Relaxed structures: Pna21 LiB3O5(100) on R-3c TeO3(01-12)

2 cells of LiB3O5(100) on 3 of TeO3(01-12), with [001] along [01-1-1]; the film is strained by +0.2% and +0.0% in the plane and +0.2% along its normal. The learned potential PET-MAD placed the film on the substrate, for up to three pairs of terminations. DFT then relaxed up to 6 Å on each side of the interface, with the rest of the substrate held and the rest of the film rigid, and the same atoms of each slab alone.

The interface (60 B, 20 Li, 208 O and 36 Te atoms), relaxed in r2SCAN+rVV10:
324
Lattice="0 5.1811 0 -14.6491 0 0 0 0 60.48" pbc="T T F"
O -12.841 4.127 7.859
O -7.958 4.127 7.859
O -3.075 4.127 7.859
O -11.181 2.418 9.031
O -6.298 2.418 9.031
O -1.415 2.418 9.031
O -10.513 5.045 9.133
O -5.63 5.045 9.133
O -0.747 5.045 9.133
Te -12.195 4.055 9.534
Te -7.312 4.055 9.534
Te -2.429 4.055 9.534
Te -9.78 1.45 9.883
Te -4.897 1.45 9.883
Te -0.014 1.45 9.883
O -13.001 0.573 10.168
O -8.118 0.573 10.168
O -3.235 0.573 10.168
O -13.738 3.06 10.263
O -8.855 3.06 10.263
O -3.972 3.06 10.263
O -11.514 3.898 11.401
O -6.631 3.898 11.401
O -1.748 3.898 11.401
O -10.563 1.294 11.567
O -5.68 1.294 11.567
O -0.796 1.294 11.567
O -13.081 2.102 12.742
O -8.198 2.102 12.742
O -3.315 2.102 12.742
O -13.793 4.711 12.726
O -8.91 4.711 12.726
O -4.027 4.711 12.726
Te -12.205 3.747 13.236
Te -7.322 3.747 13.236
Te -2.439 3.747 13.236
Te -14.645 1.151 13.315
Te -9.762 1.151 13.315
Te -4.879 1.151 13.315
O -11.33 0.186 13.791
O -6.447 0.186 13.791
O -1.564 0.186 13.791
O -10.644 2.777 13.791
O -5.761 2.777 13.791
O -0.878 2.777 13.791
O -13.963 1.013 15.066
O -9.08 1.013 15.066
O -4.197 1.013 15.066
O -12.894 3.604 15.066
O -8.011 3.604 15.066
O -3.128 3.604 15.066
O -11.33 1.84 16.341
O -6.447 1.84 16.341
O -1.564 1.84 16.341
O -10.644 4.431 16.341
O -5.761 4.431 16.341
O -0.878 4.431 16.341
Te -9.766 0.869 16.84
Te -4.883 0.869 16.84
Te 0 0.869 16.84
Te -12.208 3.459 16.84
Te -7.325 3.459 16.84
Te -2.442 3.459 16.84
O -13.772 2.487 17.339
O -8.889 2.487 17.339
O -4.005 2.487 17.339
O -13.085 5.078 17.339
O -8.202 5.078 17.339
O -3.319 5.078 17.339
O -10.453 0.724 18.614
O -5.57 0.724 18.614
O -0.687 0.724 18.614
O -11.521 3.314 18.614
O -6.638 3.314 18.614
O -1.755 3.314 18.614
O -13.085 1.551 19.889
O -8.202 1.551 19.889
O -3.319 1.551 19.889
O -13.772 4.141 19.889
O -8.889 4.141 19.889
O -4.005 4.141 19.889
Te -9.766 0.579 20.388
Te -4.883 0.579 20.388
Te 0 0.579 20.388
Te -12.208 3.17 20.388
Te -7.325 3.17 20.388
Te -2.442 3.17 20.388
O -10.644 2.198 20.887
O -5.761 2.198 20.887
O -0.878 2.198 20.887
O -11.33 4.788 20.887
O -6.447 4.788 20.887
O -1.564 4.788 20.887
O -13.963 0.434 22.162
O -9.08 0.434 22.162
O -4.197 0.434 22.162
O -12.894 3.025 22.162
O -8.011 3.025 22.162
O -3.128 3.025 22.162
O -11.33 1.261 23.437
O -6.447 1.261 23.437
O -1.564 1.261 23.437
O -10.644 3.852 23.437
O -5.761 3.852 23.437
O -0.878 3.852 23.437
Te -9.768 0.289 23.949
Te -4.883 0.289 23.948
Te -7.324 2.885 23.892
Te -2.437 2.876 23.948
Te -0.003 0.291 23.97
Te -12.212 2.881 23.957
O -13.791 1.925 24.443
O -8.869 1.92 24.443
O -4.017 1.915 24.44
O -13.068 4.522 24.446
O -3.314 4.508 24.444
O -8.19 4.487 24.456
O -6.517 2.761 25.632
O -10.396 0.132 25.742
O -5.626 0.169 25.738
O -11.547 2.699 25.733
O -1.77 2.714 25.746
O -0.712 0.179 25.761
O -8.151 0.944 26.852
O -4.094 3.498 26.853
O -13.84 3.57 26.918
O -3.392 0.94 26.979
O -13.167 1.028 27.073
O -8.902 3.434 27.082
Te -7.268 2.533 27.295
Te -12.272 2.645 27.538
Te -2.537 2.572 27.505
Te -4.906 5.093 27.511
Te -9.731 0.006 27.56
Te -0.025 5.151 27.576
O -11.337 4.261 27.883
O -6.524 4.092 28.048
O -1.639 4.162 28.044
O -5.878 1.519 28.125
O -10.724 1.633 28.075
O -1.065 1.509 28.194
O -9.074 0.047 29.239
O -3.321 2.428 29.237
O -4.246 4.802 29.229
O -12.807 2.786 29.336
O -14.088 4.959 29.338
Li -2.395 0.754 30.044
Li -10.4 1.137 30.027
B -3.963 3.491 30.032
B -13.138 4.053 30.057
O -11.941 4.849 30.439
O -5.152 3.001 30.708
O -3.028 4.063 30.962
O -13.806 3.59 31.267
B -11.689 0.125 31.685
B -3.615 4.923 31.834
O -10.584 0.889 31.892
B -5.514 3.501 31.909
O -2.996 0.938 31.968
O -4.851 4.646 32.42
B -13.493 4.031 32.479
O -8.8 2.279 32.606
O -6.496 2.967 32.705
O -12.57 5.043 32.737
O -1.476 2.47 32.91
B -7.545 2.139 33.04
B -9.923 1.456 33.071
B -2.539 1.525 33.194
B -0.322 2.403 33.543
O -14.034 3.433 33.602
O -3.675 2.231 33.845
O -10.948 2.282 33.78
Li -5.235 0.995 33.91
O -9.488 0.412 34.018
O -7.213 1.151 33.998
O -2.126 0.442 34.116
Li -12.586 1.215 34.168
O -14.566 1.302 34.289
B -8.262 0.405 34.575
B -0.929 0.439 34.719
B -10.634 3.067 34.843
B -3.369 3.04 34.889
O -11.63 3.964 35.266
O -4.347 3.97 35.273
O -9.471 3.018 35.525
O -2.19 3.018 35.548
Li -13.586 3.839 35.556
O -7.958 4.848 35.704
Li -6.242 3.996 35.819
O -0.624 4.818 35.781
O -12.182 0.87 36.069
O -4.858 0.87 36.069
B -11.271 5.031 36.073
B -3.946 5.031 36.073
B -9.035 4.074 36.429
B -1.71 4.074 36.429
O -10.127 5.012 36.804
O -2.803 5.012 36.804
O -13.789 2.423 36.918
O -6.464 2.423 36.918
B -12.697 1.484 37.289
B -5.372 1.484 37.289
B -7.609 2.441 37.647
B -0.285 2.441 37.647
O -8.522 3.46 37.649
O -1.197 3.46 37.649
O -11.606 2.243 37.948
O -4.282 2.243 37.948
O -13.132 0.435 38.212
O -5.808 0.435 38.212
Li -9.935 1.204 38.246
Li -2.61 1.204 38.246
O -7.959 1.391 38.482
O -0.635 1.391 38.482
B -14.301 0.486 38.883
B -6.976 0.486 38.883
B -11.89 3.05 39.01
B -4.565 3.05 39.01
O -10.898 3.935 39.436
O -3.573 3.935 39.436
O -13.078 3.052 39.651
O -5.754 3.052 39.651
Li -8.931 3.816 39.651
Li -1.607 3.816 39.651
O -14.595 4.868 39.948
O -7.271 4.868 39.948
O -10.361 0.833 40.248
O -3.037 0.833 40.248
B -11.271 4.997 40.249
B -3.947 4.997 40.249
B -13.517 4.085 40.591
B -6.193 4.085 40.591
O -12.422 5.015 40.961
O -5.097 5.015 40.961
O -8.76 2.425 41.081
O -1.435 2.425 41.081
B -9.856 1.495 41.451
B -2.532 1.495 41.451
B -7.609 2.408 41.793
B -0.284 2.408 41.793
O -14.023 3.424 41.794
O -6.699 3.424 41.794
O -10.934 2.278 42.093
O -3.609 2.278 42.093
O -9.415 0.465 42.392
O -2.09 0.465 42.392
Li -12.594 1.222 42.391
Li -5.27 1.222 42.391
O -14.559 1.344 42.606
O -7.234 1.344 42.606
B -8.226 0.461 43.034
B -0.902 0.461 43.034
B -10.638 3.077 43.157
B -3.313 3.077 43.157
O -11.622 3.982 43.56
O -4.297 3.982 43.56
O -9.469 3.027 43.826
O -2.144 3.027 43.826
Li -13.598 3.793 43.796
Li -6.273 3.793 43.796
O -7.943 4.835 44.097
O -0.618 4.835 44.097
O -12.182 0.87 44.392
O -4.858 0.87 44.392
B -11.271 5.031 44.395
B -3.946 5.031 44.395
B -9.035 4.074 44.752
B -1.71 4.074 44.752
O -10.127 5.012 45.126
O -2.803 5.012 45.126
O -13.789 2.423 45.24
O -6.464 2.423 45.24
B -12.697 1.484 45.611
B -5.372 1.484 45.611
B -7.609 2.441 45.969
B -0.285 2.441 45.969
O -8.522 3.46 45.971
O -1.197 3.46 45.971
O -11.618 2.236 46.304
O -4.293 2.236 46.304
O -13.154 0.429 46.509
O -5.83 0.429 46.509
Li -9.96 1.203 46.528
Li -2.635 1.203 46.528
O -7.989 1.377 46.769
O -0.664 1.377 46.769
B -14.325 0.47 47.174
B -7 0.47 47.174
B -11.92 3.023 47.381
B -4.596 3.023 47.381
O -10.892 3.864 47.845
O -3.568 3.864 47.845
Li -8.901 3.683 47.906
Li -1.577 3.683 47.906
O -13.119 3.039 47.983
O -5.795 3.039 47.983
O -14.642 4.857 48.23
O -7.317 4.857 48.23
O -10.336 0.8 48.615
O -3.011 0.8 48.615
B -11.281 4.944 48.634
B -3.957 4.944 48.634
B -13.549 4.099 48.913
B -6.224 4.099 48.913
O -12.454 5.018 49.243
O -5.129 5.018 49.243
O -8.684 2.303 49.361
O -1.359 2.303 49.361
B -9.435 1.152 49.597
B -2.111 1.152 49.597
O -14.078 3.533 50.134
O -6.753 3.533 50.134
B -7.708 2.612 50.313
B -0.383 2.612 50.313
O -9.275 0.396 50.696
O -1.951 0.396 50.696
O -7.72 1.982 51.53
O -0.396 1.982 51.53
B -8.29 0.676 51.702
B -0.965 0.676 51.702
Li -14.314 3.567 52.374
Li -6.989 3.567 52.374
O -7.905 5.032 52.603
O -0.581 5.032 52.603

The strained slab of Pna21 LiB3O5(100) alone (60 B, 20 Li and 100 O atoms), relaxed in r2SCAN+rVV10:
180
Lattice="0 5.1811 0 -14.6491 0 0 0 0 38.4" pbc="T T F"
O -11.581 2.385 7.632
O -4.257 2.388 7.63
Li -10.612 0.938 7.822
Li -3.291 0.939 7.818
B -11.929 3.221 8.538
B -4.605 3.223 8.537
O -11.313 4.511 8.709
O -3.991 4.513 8.707
O -12.923 2.974 9.543
O -5.599 2.975 9.543
B -11.326 5.178 9.904
B -4.002 5.179 9.903
O -10.379 0.931 10.077
O -3.055 0.931 10.078
B -13.081 3.75 10.628
B -5.756 3.75 10.628
O -12.322 4.9 10.847
O -4.997 4.9 10.848
O -8.772 2.43 10.973
O -1.448 2.43 10.973
B -9.861 1.505 11.299
B -2.536 1.505 11.299
B -7.603 2.37 11.591
B -0.279 2.37 11.591
O -13.992 3.418 11.608
O -6.667 3.417 11.608
O -10.96 2.258 11.984
O -3.635 2.258 11.983
O -9.431 0.446 12.233
O -2.106 0.446 12.233
Li -12.549 1.09 12.293
Li -5.224 1.09 12.293
O -14.533 1.29 12.382
O -7.208 1.29 12.382
B -8.233 0.438 12.84
B -0.908 0.438 12.84
B -10.641 3.052 13.042
B -3.317 3.052 13.041
O -11.628 3.961 13.447
O -4.304 3.961 13.447
O -9.467 3.015 13.703
O -2.143 3.016 13.703
Li -13.599 3.791 13.697
Li -6.274 3.791 13.697
O -7.931 4.827 13.917
O -0.606 4.827 13.917
O -12.16 0.867 14.244
O -4.835 0.867 14.244
B -11.248 5.028 14.248
B -3.924 5.028 14.248
B -9.012 4.072 14.604
B -1.688 4.072 14.604
O -10.105 5.009 14.979
O -2.78 5.009 14.979
O -13.766 2.42 15.093
O -6.441 2.42 15.093
B -12.674 1.481 15.464
B -5.349 1.481 15.464
B -7.587 2.438 15.821
B -0.262 2.438 15.821
O -8.499 3.458 15.824
O -1.175 3.458 15.824
O -11.584 2.24 16.123
O -4.259 2.24 16.123
O -13.11 0.432 16.387
O -5.785 0.432 16.387
Li -9.912 1.201 16.421
Li -2.588 1.201 16.421
O -7.937 1.389 16.657
O -0.612 1.389 16.657
B -14.278 0.483 17.058
B -6.953 0.483 17.058
B -11.867 3.048 17.185
B -4.543 3.048 17.185
O -10.875 3.932 17.611
O -3.551 3.932 17.611
O -13.056 3.049 17.826
O -5.731 3.049 17.826
Li -8.909 3.813 17.825
Li -1.584 3.813 17.825
O -14.572 4.865 18.123
O -7.248 4.865 18.123
O -10.338 0.83 18.423
O -3.014 0.83 18.423
B -11.249 4.994 18.424
B -3.924 4.994 18.424
B -13.495 4.082 18.766
B -6.17 4.082 18.766
O -12.399 5.012 19.136
O -5.075 5.012 19.136
O -8.737 2.422 19.256
O -1.413 2.422 19.256
B -9.834 1.492 19.625
B -2.509 1.492 19.625
B -7.586 2.405 19.968
B -0.262 2.405 19.968
O -14.001 3.421 19.969
O -6.676 3.421 19.969
O -10.911 2.275 20.268
O -3.586 2.275 20.268
O -9.392 0.462 20.567
O -2.068 0.462 20.567
Li -12.572 1.219 20.566
Li -5.247 1.219 20.566
O -14.536 1.341 20.78
O -7.212 1.341 20.78
B -8.204 0.458 21.209
B -0.879 0.458 21.209
B -10.615 3.074 21.332
B -3.291 3.074 21.332
O -11.599 3.979 21.735
O -4.274 3.979 21.735
O -9.446 3.024 22.001
O -2.121 3.024 22.001
Li -13.575 3.79 21.971
Li -6.251 3.79 21.971
O -7.92 4.832 22.272
O -0.596 4.832 22.272
O -12.16 0.867 22.567
O -4.835 0.867 22.567
B -11.248 5.028 22.57
B -3.924 5.028 22.57
B -9.012 4.072 22.927
B -1.688 4.072 22.927
O -10.105 5.009 23.301
O -2.78 5.009 23.301
O -13.766 2.42 23.415
O -6.441 2.42 23.415
B -12.674 1.481 23.786
B -5.349 1.481 23.786
B -7.587 2.438 24.144
B -0.262 2.438 24.144
O -8.499 3.458 24.146
O -1.175 3.458 24.146
O -11.595 2.233 24.479
O -4.271 2.233 24.479
O -13.132 0.426 24.684
O -5.807 0.426 24.684
Li -9.937 1.2 24.702
Li -2.613 1.2 24.702
O -7.966 1.374 24.944
O -0.641 1.374 24.944
B -14.302 0.467 25.349
B -6.978 0.467 25.349
B -11.898 3.02 25.556
B -4.573 3.02 25.556
O -10.87 3.861 26.02
O -3.545 3.861 26.02
Li -8.879 3.68 26.081
Li -1.554 3.68 26.081
O -13.097 3.036 26.157
O -5.772 3.036 26.157
O -14.619 4.854 26.405
O -7.294 4.854 26.405
O -10.313 0.797 26.79
O -2.989 0.797 26.79
B -11.259 4.941 26.809
B -3.934 4.941 26.809
B -13.526 4.096 27.088
B -6.202 4.096 27.088
O -12.431 5.015 27.418
O -5.106 5.015 27.418
O -8.661 2.3 27.536
O -1.337 2.3 27.536
B -9.413 1.149 27.772
B -2.088 1.149 27.772
O -14.055 3.53 28.309
O -6.73 3.53 28.309
B -7.685 2.609 28.488
B -0.361 2.609 28.488
O -9.253 0.393 28.871
O -1.928 0.393 28.871
O -7.698 1.979 29.705
O -0.373 1.979 29.705
B -8.267 0.673 29.877
B -0.943 0.673 29.877
Li -14.291 3.564 30.549
Li -6.967 3.564 30.549
O -7.883 5.029 30.778
O -0.558 5.029 30.778

The interface (60 B, 20 Li, 208 O and 36 Te atoms), relaxed in r2SCAN+rVV10:
324
Lattice="0 5.1811 0 -14.6491 0 0 0 0 56" pbc="T T F"
O -12.841 4.127 6.693
O -7.958 4.127 6.693
O -3.075 4.127 6.693
O -11.181 2.418 7.864
O -6.298 2.418 7.864
O -1.415 2.418 7.864
O -10.513 5.045 7.966
O -5.63 5.045 7.966
O -0.747 5.045 7.966
Te -12.195 4.055 8.368
Te -7.312 4.055 8.368
Te -2.429 4.055 8.368
Te -9.78 1.45 8.716
Te -4.897 1.45 8.716
Te -0.014 1.45 8.716
O -13.001 0.573 9.002
O -8.118 0.573 9.002
O -3.235 0.573 9.002
O -13.738 3.06 9.097
O -8.855 3.06 9.097
O -3.972 3.06 9.097
O -11.514 3.898 10.234
O -6.631 3.898 10.234
O -1.748 3.898 10.234
O -10.563 1.294 10.401
O -5.68 1.294 10.401
O -0.796 1.294 10.401
O -13.081 2.102 11.576
O -8.198 2.102 11.576
O -3.315 2.102 11.576
O -13.793 4.711 11.559
O -8.91 4.711 11.559
O -4.027 4.711 11.559
Te -14.645 1.151 12.149
Te -9.762 1.151 12.149
Te -4.879 1.151 12.149
Te -12.205 3.747 12.07
Te -7.322 3.747 12.07
Te -2.439 3.747 12.07
O -11.33 0.186 12.624
O -6.447 0.186 12.624
O -1.564 0.186 12.624
O -10.644 2.777 12.624
O -5.761 2.777 12.624
O -0.878 2.777 12.624
O -13.963 1.013 13.899
O -9.08 1.013 13.899
O -4.197 1.013 13.899
O -12.894 3.604 13.899
O -8.011 3.604 13.899
O -3.128 3.604 13.899
O -11.33 1.84 15.175
O -6.447 1.84 15.175
O -1.564 1.84 15.175
O -10.644 4.431 15.175
O -5.761 4.431 15.175
O -0.878 4.431 15.175
Te -9.766 0.869 15.674
Te -4.883 0.869 15.674
Te 0 0.869 15.674
Te -12.208 3.459 15.674
Te -7.325 3.459 15.674
Te -2.442 3.459 15.674
O -13.772 2.487 16.172
O -8.889 2.487 16.172
O -4.005 2.487 16.172
O -13.085 5.078 16.172
O -8.202 5.078 16.172
O -3.319 5.078 16.172
O -10.453 0.724 17.448
O -5.57 0.724 17.448
O -0.687 0.724 17.448
O -11.521 3.314 17.448
O -6.638 3.314 17.448
O -1.755 3.314 17.448
O -13.085 1.551 18.723
O -8.202 1.551 18.723
O -3.319 1.551 18.723
O -13.772 4.141 18.723
O -8.889 4.141 18.723
O -4.005 4.141 18.723
Te -9.766 0.579 19.221
Te -4.883 0.579 19.221
Te 0 0.579 19.221
Te -12.208 3.17 19.221
Te -7.325 3.17 19.221
Te -2.442 3.17 19.221
O -10.644 2.198 19.72
O -5.761 2.198 19.72
O -0.878 2.198 19.72
O -11.33 4.788 19.72
O -6.447 4.788 19.72
O -1.564 4.788 19.72
O -13.963 0.434 20.995
O -9.08 0.434 20.995
O -4.197 0.434 20.995
O -12.894 3.025 20.995
O -8.011 3.025 20.995
O -3.128 3.025 20.995
O -11.33 1.261 22.271
O -6.447 1.261 22.271
O -1.564 1.261 22.271
O -10.644 3.852 22.271
O -5.761 3.852 22.271
O -0.878 3.852 22.271
Te -2.439 2.885 22.724
Te -9.767 0.292 22.791
Te -4.884 0.288 22.796
Te 0 0.291 22.769
Te -12.205 2.876 22.797
Te -7.328 2.883 22.798
O -13.791 1.918 23.263
O -8.894 1.913 23.302
O -4.001 1.929 23.262
O -13.085 4.511 23.281
O -8.194 4.511 23.3
O -3.301 4.495 23.284
O -0.735 0.163 24.539
O -1.646 2.763 24.454
O -5.547 0.127 24.591
O -10.416 0.175 24.591
O -11.553 2.713 24.588
O -6.686 2.718 24.599
O -3.319 0.989 25.665
O -13.874 3.496 25.723
O -13.164 0.999 25.826
O -4.036 3.488 25.819
O -8.923 3.56 25.897
O -8.239 1.011 26.12
Te -2.419 2.571 26.115
Te -0.024 5.125 26.306
Te -9.838 0 26.428
Te -4.841 0.03 26.411
Te -12.297 2.599 26.389
Te -7.332 2.66 26.421
O -11.459 4.261 26.741
O -1.681 4.166 26.796
O -1.021 1.522 26.858
O -5.782 1.677 26.872
O -6.439 4.274 26.864
O -10.744 1.617 26.952
O -14.003 4.932 28.015
O -4.045 5.113 28.014
O -12.836 2.721 28.215
O -9.4 4.854 28.211
O -7.744 2.879 28.48
B -13.89 3.626 28.738
O -0.461 2.914 28.84
B -8.932 3.827 29.12
B -6.579 2.688 29.433
B -1.433 3.497 29.55
Li -4.817 0.076 29.641
O -5.992 1.559 29.624
O -9.932 2.869 29.616
O -2.646 2.845 29.732
Li -11.678 3.647 29.983
O -6.223 3.865 30.133
O -13.494 4.119 30.088
O -8.455 4.57 30.222
O -1.179 4.674 30.219
B -9.637 2.014 30.66
B -7.206 4.648 30.715
B -14.535 4.793 30.693
B -2.475 2.02 30.811
O -10.655 1.13 31.065
O -3.434 1.074 31.122
O -8.482 2.018 31.345
Li -5.434 1.576 31.468
O -1.334 2.117 31.533
O -6.962 0.232 31.823
O -14.332 0.384 31.789
B -10.323 0.11 31.972
B -3.06 0.067 32.033
Li -12.571 1.039 31.983
O -11.32 4.347 32.07
O -3.967 4.261 32.096
B -8.074 1.035 32.363
B -0.846 1.093 32.427
O -9.211 0.138 32.737
O -1.913 0.141 32.781
O -12.891 2.745 32.934
O -5.566 2.743 32.954
B -11.801 3.695 33.297
B -4.478 3.693 33.304
O -0.323 1.729 33.644
O -7.67 1.755 33.577
B -14.055 2.739 33.646
B -6.731 2.746 33.635
O -10.718 2.93 33.941
O -3.385 2.937 33.965
Li -9.058 3.979 34.244
Li -1.733 3.979 34.244
O -12.255 4.747 34.211
O -4.931 4.747 34.211
O -14.407 3.791 34.48
O -7.082 3.791 34.48
B -13.423 4.697 34.882
B -6.099 4.697 34.882
B -11.012 2.132 35.008
B -3.688 2.132 35.008
O -10.021 1.248 35.435
O -2.696 1.248 35.435
Li -8.054 1.366 35.649
Li -0.729 1.366 35.649
O -12.201 2.13 35.65
O -4.877 2.13 35.65
O -13.718 0.314 35.947
O -6.393 0.314 35.947
B -10.394 0.185 36.247
B -3.069 0.185 36.247
O -9.484 4.35 36.247
O -2.159 4.35 36.247
B -12.64 1.097 36.59
B -5.316 1.097 36.59
O -11.545 0.167 36.959
O -4.22 0.167 36.959
O -7.882 2.757 37.08
O -0.558 2.757 37.08
B -8.979 3.687 37.449
B -1.654 3.687 37.449
O -13.146 1.758 37.792
O -5.822 1.758 37.792
B -14.056 2.774 37.792
B -6.732 2.774 37.792
O -10.056 2.904 38.091
O -2.732 2.904 38.091
Li -11.717 3.96 38.389
Li -4.392 3.96 38.389
O -8.537 4.717 38.391
O -1.213 4.717 38.391
O -13.682 3.838 38.604
O -6.357 3.838 38.604
B -7.349 4.721 39.033
B -0.024 4.721 39.033
B -9.76 2.105 39.156
B -2.436 2.105 39.156
O -10.744 1.2 39.558
O -3.42 1.2 39.558
Li -12.721 1.39 39.794
Li -5.396 1.39 39.794
O -8.591 2.155 39.825
O -1.267 2.155 39.825
O -14.39 0.347 40.096
O -7.065 0.347 40.096
B -10.393 0.151 40.394
B -3.069 0.151 40.394
O -11.305 4.312 40.39
O -3.98 4.312 40.39
B -8.158 1.108 40.75
B -0.833 1.108 40.75
O -9.25 0.17 41.125
O -1.925 0.17 41.125
O -12.911 2.76 41.239
O -5.587 2.76 41.239
B -11.819 3.699 41.61
B -4.495 3.699 41.61
O -7.644 1.722 41.97
O -0.32 1.722 41.97
B -14.057 2.741 41.967
B -6.732 2.741 41.967
O -10.729 2.94 42.268
O -3.404 2.94 42.268
O -12.255 4.747 42.533
O -4.931 4.747 42.533
Li -9.058 3.979 42.567
Li -1.733 3.979 42.567
O -14.407 3.791 42.803
O -7.082 3.791 42.803
B -13.423 4.697 43.204
B -6.099 4.697 43.204
B -11.012 2.132 43.331
B -3.688 2.132 43.331
O -10.021 1.248 43.757
O -2.696 1.248 43.757
Li -8.054 1.366 43.971
Li -0.729 1.366 43.971
O -12.201 2.13 43.972
O -4.877 2.13 43.972
O -13.718 0.314 44.269
O -6.393 0.314 44.269
O -9.461 4.35 44.548
O -2.136 4.35 44.548
B -10.382 0.18 44.568
B -3.058 0.18 44.568
B -12.631 1.091 44.901
B -5.307 1.091 44.901
O -11.528 0.177 45.287
O -4.204 0.177 45.287
O -7.877 2.779 45.437
O -0.552 2.779 45.437
B -8.918 3.783 45.775
B -1.593 3.783 45.775
O -13.15 1.703 46.118
O -5.825 1.703 46.118
B -14.047 2.729 46.148
B -6.723 2.729 46.148
O -10.012 3.167 46.549
O -2.687 3.167 46.549
O -8.379 4.867 46.588
O -1.055 4.867 46.588
Li -11.709 4.074 46.9
Li -4.385 4.074 46.9
O -13.664 3.75 47.018
O -6.339 3.75 47.018
B -14.597 4.711 47.331
B -7.272 4.711 47.331
B -9.786 2.489 47.694
B -2.461 2.489 47.694
Li -12.654 1.198 48.026
Li -5.329 1.198 48.026
O -8.495 2.24 48.142
O -1.171 2.24 48.142
O -10.833 1.888 48.331
O -3.509 1.888 48.331
O -14.405 0.37 48.417
O -7.081 0.37 48.417
O -11.558 4.878 48.569
O -4.234 4.878 48.569
B -8.309 0.987 48.672
B -0.985 0.987 48.672
B -10.602 0.541 48.784
B -3.278 0.541 48.784
O -9.306 0.282 49.256
O -1.981 0.282 49.256

The strained slab of Pna21 LiB3O5(100) alone (60 B, 20 Li and 100 O atoms), relaxed in r2SCAN+rVV10:
180
Lattice="0 5.1811 0 -14.6491 0 0 0 0 33.6" pbc="T T F"
O -7.734 2.866 6.663
O -0.409 2.866 6.663
B -13.761 3.129 7.127
B -6.436 3.128 7.127
B -8.727 3.588 7.231
B -1.403 3.589 7.231
O -12.798 2.287 7.333
O -5.473 2.287 7.333
O -9.955 2.977 7.494
O -2.631 2.977 7.493
O -13.527 4.481 7.57
O -6.203 4.481 7.571
O -8.541 4.851 7.74
O -1.216 4.851 7.74
Li -11.712 3.808 7.854
Li -4.387 3.808 7.854
B -14.575 5.09 8.197
B -7.25 5.09 8.198
B -9.767 2.136 8.578
B -2.442 2.136 8.578
O -10.703 1.175 8.884
O -3.379 1.174 8.884
Li -12.659 1.495 9.016
Li -5.335 1.495 9.016
O -8.658 2.282 9.322
O -1.334 2.283 9.322
O -14.355 0.578 9.35
O -7.031 0.578 9.35
B -10.325 0.147 9.749
B -3.001 0.147 9.749
O -11.228 4.305 9.774
O -3.904 4.305 9.774
B -8.123 1.19 10.13
B -0.798 1.19 10.129
O -9.171 0.189 10.465
O -1.847 0.189 10.465
O -12.842 2.779 10.615
O -5.517 2.779 10.615
B -11.752 3.709 10.997
B -4.427 3.71 10.997
B -13.982 2.753 11.349
B -6.657 2.753 11.349
O -7.575 1.736 11.359
O -0.251 1.736 11.359
O -10.661 2.954 11.653
O -3.336 2.954 11.653
Li -8.997 3.996 11.941
Li -1.672 3.996 11.941
O -12.194 4.764 11.908
O -4.869 4.764 11.908
O -14.345 3.808 12.177
O -7.021 3.808 12.177
B -13.362 4.714 12.579
B -6.038 4.714 12.579
B -10.951 2.149 12.705
B -3.627 2.149 12.705
O -9.96 1.264 13.131
O -2.635 1.264 13.131
Li -7.993 1.383 13.346
Li -0.668 1.383 13.346
O -12.14 2.147 13.347
O -4.815 2.147 13.347
O -13.657 0.331 13.643
O -6.332 0.331 13.643
B -10.333 0.202 13.944
B -3.008 0.202 13.944
O -9.423 4.367 13.944
O -2.098 4.367 13.944
B -12.579 1.114 14.286
B -5.254 1.114 14.286
O -11.484 0.184 14.656
O -4.159 0.184 14.656
O -7.821 2.774 14.776
O -0.497 2.774 14.776
B -8.918 3.704 15.146
B -1.593 3.704 15.146
O -13.085 1.775 15.489
O -5.76 1.775 15.489
B -13.995 2.791 15.488
B -6.671 2.791 15.488
O -9.995 2.921 15.788
O -2.671 2.921 15.788
Li -11.656 3.977 16.086
Li -4.331 3.977 16.086
O -8.476 4.734 16.087
O -1.152 4.734 16.087
O -13.621 3.855 16.301
O -6.296 3.855 16.301
B -14.612 4.738 16.73
B -7.288 4.738 16.73
B -9.699 2.122 16.852
B -2.375 2.122 16.852
O -10.683 1.218 17.255
O -3.359 1.218 17.255
Li -12.659 1.407 17.491
Li -5.335 1.407 17.491
O -8.53 2.172 17.521
O -1.206 2.172 17.521
O -14.329 0.364 17.792
O -7.004 0.364 17.792
B -10.332 0.168 18.09
B -3.008 0.168 18.09
O -11.244 4.329 18.087
O -3.919 4.329 18.087
B -8.097 1.125 18.447
B -0.772 1.125 18.447
O -9.189 0.187 18.822
O -1.864 0.187 18.822
O -12.85 2.777 18.935
O -5.526 2.777 18.935
B -11.758 3.716 19.306
B -4.434 3.716 19.306
O -7.583 1.739 19.667
O -0.259 1.739 19.667
B -13.996 2.758 19.664
B -6.671 2.758 19.664
O -10.668 2.957 19.965
O -3.343 2.957 19.965
O -12.194 4.764 20.23
O -4.869 4.764 20.23
Li -8.997 3.996 20.264
Li -1.672 3.996 20.264
O -14.345 3.808 20.5
O -7.021 3.808 20.5
B -13.362 4.714 20.901
B -6.038 4.714 20.901
B -10.951 2.149 21.027
B -3.627 2.149 21.027
O -9.96 1.264 21.454
O -2.635 1.264 21.454
Li -7.993 1.383 21.668
Li -0.668 1.383 21.668
O -12.14 2.147 21.669
O -4.815 2.147 21.669
O -13.657 0.331 21.966
O -6.332 0.331 21.966
O -9.399 4.367 22.245
O -2.075 4.367 22.245
B -10.321 0.198 22.265
B -2.997 0.198 22.265
B -12.57 1.108 22.598
B -5.246 1.108 22.598
O -11.467 0.194 22.984
O -4.143 0.194 22.984
O -7.816 2.796 23.134
O -0.491 2.796 23.134
B -8.857 3.8 23.471
B -1.532 3.8 23.471
O -13.089 1.72 23.814
O -5.764 1.72 23.814
B -13.986 2.746 23.845
B -6.662 2.746 23.845
O -9.95 3.184 24.246
O -2.626 3.184 24.246
O -8.318 4.884 24.285
O -0.993 4.884 24.285
Li -11.648 4.091 24.597
Li -4.323 4.091 24.597
O -13.602 3.767 24.715
O -6.278 3.767 24.715
B -14.536 4.728 25.028
B -7.211 4.728 25.028
B -9.725 2.506 25.391
B -2.4 2.506 25.391
Li -12.593 1.215 25.723
Li -5.268 1.215 25.723
O -8.434 2.257 25.839
O -1.11 2.257 25.839
O -10.772 1.905 26.028
O -3.448 1.905 26.028
O -14.344 0.387 26.114
O -7.02 0.387 26.114
O -11.497 4.895 26.266
O -4.173 4.895 26.266
B -8.248 1.004 26.369
B -0.923 1.004 26.369
B -10.541 0.558 26.481
B -3.217 0.558 26.481
O -9.245 0.299 26.953
O -1.92 0.299 26.953
